Relaxed structures from a DFT study of the reaction Si-C + HF → Si-F + H-C of one molecule with one Si-C bond in amorphous SiOCN with 11% H (modelled as Si40O40N18C10H14)

They can include metastable forms, forms that only their symmetry keeps from distorting, and reference structures, such as a clean host or a free molecule. Many lattices were held, and may come from another functional. Learned potentials proposed many of the starting structures, and made any amorphous part.

A cell of the film with the gas or its products, at a minimum along the reaction's path (10 C, 1 F, 15 H, 18 N, 40 O and 40 Si atoms), relaxed in r2SCAN+rVV10:
124
Lattice="11.8071 -0.0246 -0.1788 -0.0242 11.4162 0.0065 -0.1796 0.0069 11.4107" pbc="T T T"
O 10.577 7.353 -0.141
Si 10.045 10.108 -0.074
Si 5.215 6.188 -0.029
O 5.902 7.695 -0.039
C 0.734 0.779 0.077
C 2.252 3.469 0.076
Si 9.023 7.53 0.308
Si 7.709 4.739 0.354
C 3.336 6.558 0.376
Si 10.773 3.911 0.484
H 3.849 10.573 0.576
N 1.544 9.331 0.681
C 4.29 9.583 0.668
O 4.003 1.261 0.79
Si 1.276 2.32 1.128
N 6.104 5.073 1.065
Si 2.965 8.4 1.159
Si 2.638 5.097 1.33
C 9.182 4.299 1.398
H 5.146 9.628 1.353
N 10.847 10 1.443
Si 0.689 10.655 1.406
O 11.753 3.07 1.525
H 9.044 3.353 1.939
N 9.197 7.665 2.002
H 9.291 5.093 2.151
H 0.321 5.522 2.233
Si 3.854 1.637 2.356
O 2.306 2.213 2.424
Si 5.425 4.228 2.423
O 3.867 4.772 2.437
Si 10.465 8.719 2.532
O 5.131 2.614 2.561
C 1.336 5.541 2.63
H 8.353 7.792 2.558
O 2.725 8.066 2.731
O 1.269 11.089 2.872
O 0.035 7.949 2.956
Si 1.444 7.254 3.333
O 3.792 0.429 3.426
H 1.379 4.768 3.406
H 8.4 1.753 3.64
N 6.397 4.41 3.792
H 3.402 4.484 3.919
H 6.719 5.355 4
O 9.88 9.238 3.959
Si 2.335 0.04 4.116
H 9.296 3.211 4.061
C 8.615 2.449 4.465
H 1.682 2.304 4.632
F 3.156 4.214 4.808
O 10.361 0.24 4.913
O 1.584 7.524 4.938
O 2.546 10.059 4.929
Si 7.061 3.34 4.996
C 1.676 1.388 5.235
Si 10.429 10.069 5.224
H 0.616 1.139 5.365
Si 9.551 1.438 5.696
O 6.031 2.289 5.704
Si 1.592 8.985 5.665
O 0.116 9.631 5.719
H 8.873 7.568 5.781
O 7.513 4.409 6.099
H 0.767 6.246 6.155
N 8.094 7.081 6.217
O 9.485 9.729 6.497
O 10.677 2.221 6.583
O 9.966 5.032 6.636
O 8.49 0.695 6.69
Si 8.422 5.493 6.821
Si 2.335 1.895 6.921
N 0.777 5.592 6.93
O 3.897 1.501 7.009
N 6.813 9.748 6.965
Si 5.437 1.933 7.176
O 5.592 7.325 7.152
Si 7.045 8.043 7.185
O 2.055 8.691 7.162
Si 8.313 10.597 7.232
O 2.411 3.485 7.254
O 3.58 5.873 7.285
Si 2.233 5.04 7.609
Si 11.226 5.121 7.659
O 4.056 10.267 7.786
O 6.066 0.626 7.908
Si 11.505 2.095 7.983
N 1.194 1.26 8.126
Si 5.634 10.489 8.072
O 5.787 3.177 8.155
Si 4.6 6.677 8.272
O 7.999 5.353 8.377
Si 2.869 9.325 8.396
N -0.04 3.72 8.752
O 10.709 6.221 8.77
N 7.579 7.892 8.838
O 8.478 10.486 8.845
O 10.646 1.145 8.984
N 2.083 5.301 9.331
C 3.695 7.969 9.312
N 1.776 10.191 9.44
Si 7.314 6.343 9.465
Si 5.831 3.875 9.606
C 5.523 5.696 9.589
Si 1.625 0.482 9.656
Si 7.621 9.371 9.694
N 5.958 9.894 9.679
O 3.071 1.22 9.847
Si 0.991 4.238 10.135
Si 2.433 6.812 10.095
N 0.882 7.565 10.133
Si 11.313 6.545 10.241
O 11.051 9.782 10.22
O 4.728 3.135 10.527
O 7.211 3.715 10.516
Si 0.771 9.224 10.48
Si 10.627 1.232 10.604
Si 4.866 8.876 10.559
O 10.15 2.752 10.864
Si 3.459 2.304 10.98
N 7.998 6.237 11.033
N 8.472 9.129 11.145
O 9.469 0.252 11.152
N -0.186 5.055 11.176

A cell of the film after the reaction (10 C, 1 F, 15 H, 18 N, 40 O and 40 Si atoms), relaxed in r2SCAN+rVV10:
124
Lattice="11.8071 -0.0246 -0.1788 -0.0242 11.4162 0.0065 -0.1796 0.0069 11.4107" pbc="T T T"
O 5.913 7.774 -0.058
Si 10.025 10.162 -0.115
C 0.748 0.808 0.026
Si 5.23 6.258 -0.031
C 2.258 3.506 0.066
Si 7.707 4.788 0.32
Si 9.001 7.597 0.286
C 3.354 6.638 0.404
Si 10.777 3.943 0.493
N 1.573 9.357 0.544
H 3.851 10.636 0.609
O 4.084 1.333 0.694
C 4.299 9.649 0.695
N 6.113 5.113 1.043
Si 1.301 2.328 1.11
Si 2.964 8.447 1.139
Si 2.666 5.129 1.334
Si 0.694 10.627 1.274
C 9.171 4.324 1.377
H 5.146 9.694 1.391
N 10.856 10.017 1.381
O 11.769 3.07 1.507
H 9.001 3.375 1.904
N 9.153 7.744 1.982
H 9.266 5.109 2.141
Si 3.911 1.595 2.275
O 2.34 2.112 2.381
Si 5.414 4.235 2.403
O 3.882 4.757 2.377
H 0.345 5.346 2.377
H 8.303 7.916 2.514
Si 10.466 8.751 2.493
O 5.146 2.604 2.578
C 1.381 5.503 2.667
O 2.643 8.1 2.691
O 1.375 10.855 2.707
O -0.011 7.896 2.872
O 3.917 0.249 3.185
Si 1.401 7.233 3.291
H 1.604 4.779 3.462
H 8.414 1.744 3.612
N 6.423 4.441 3.747
H 6.771 5.386 3.903
O 9.948 9.301 3.936
Si 2.476 11.14 3.869
H 9.325 3.207 3.984
C 8.641 2.462 4.414
H 0.809 1.345 4.495
O 2.728 9.811 4.776
O 10.43 0.302 4.911
C 1.757 0.989 4.89
H 2.442 1.826 4.882
Si 7.108 3.386 4.941
O 1.508 7.462 4.91
Si 10.517 10.13 5.198
O 6.037 2.369 5.645
H 8.818 7.621 5.65
Si 1.651 8.931 5.604
O 0.228 9.706 5.636
Si 9.581 1.486 5.669
H 1.585 0.619 5.903
O 7.61 4.446 6.035
F 1.524 3.066 6.186
H 0.926 6.143 6.153
N 8.098 7.142 6.184
O 9.568 9.789 6.479
O 8.507 0.737 6.649
O 10.652 2.305 6.585
O 10.031 5.14 6.611
Si 8.468 5.559 6.778
O 3.819 1.725 6.862
N 6.852 9.819 6.93
N 0.883 5.582 6.999
Si 5.409 2.039 7.104
O 2.095 8.7 7.118
O 5.585 7.452 7.155
Si 7.065 8.112 7.158
Si 8.368 10.642 7.197
Si 2.405 2.348 7.331
O 3.556 6.066 7.323
Si 11.267 5.187 7.667
O 4.058 10.329 7.715
O 5.979 0.705 7.819
Si 2.305 5.2 7.839
Si 11.486 2.193 7.975
Si 5.637 10.552 8.014
O 5.815 3.255 8.094
O 2.882 3.69 8.064
N 1.213 1.419 8.168
O 8.001 5.422 8.323
Si 4.617 6.818 8.301
Si 2.871 9.401 8.346
N -0.027 3.796 8.778
O 10.708 6.269 8.77
N 7.602 7.956 8.807
O 8.494 10.549 8.815
O 10.648 1.198 8.952
C 3.685 8.09 9.341
N 1.732 10.278 9.331
Si 7.332 6.406 9.432
Si 5.834 3.962 9.546
N 2.011 5.486 9.479
C 5.534 5.786 9.568
N 5.956 9.968 9.633
Si 1.626 0.55 9.652
Si 7.618 9.439 9.655
O 3.095 1.266 9.797
N 0.839 7.654 10.079
Si 0.979 4.321 10.186
Si 11.303 6.608 10.242
Si 2.414 6.968 10.165
O 11.025 9.867 10.162
Si 0.742 9.3 10.375
O 4.731 3.225 10.46
O 7.214 3.79 10.457
Si 10.634 1.28 10.574
Si 4.873 8.973 10.566
O 10.174 2.802 10.842
Si 3.477 2.382 10.918
N 11.603 5.102 11.037
N 8.003 6.291 11.004
O 9.471 0.316 11.138
N 8.448 9.196 11.117
O 10.377 7.439 11.251
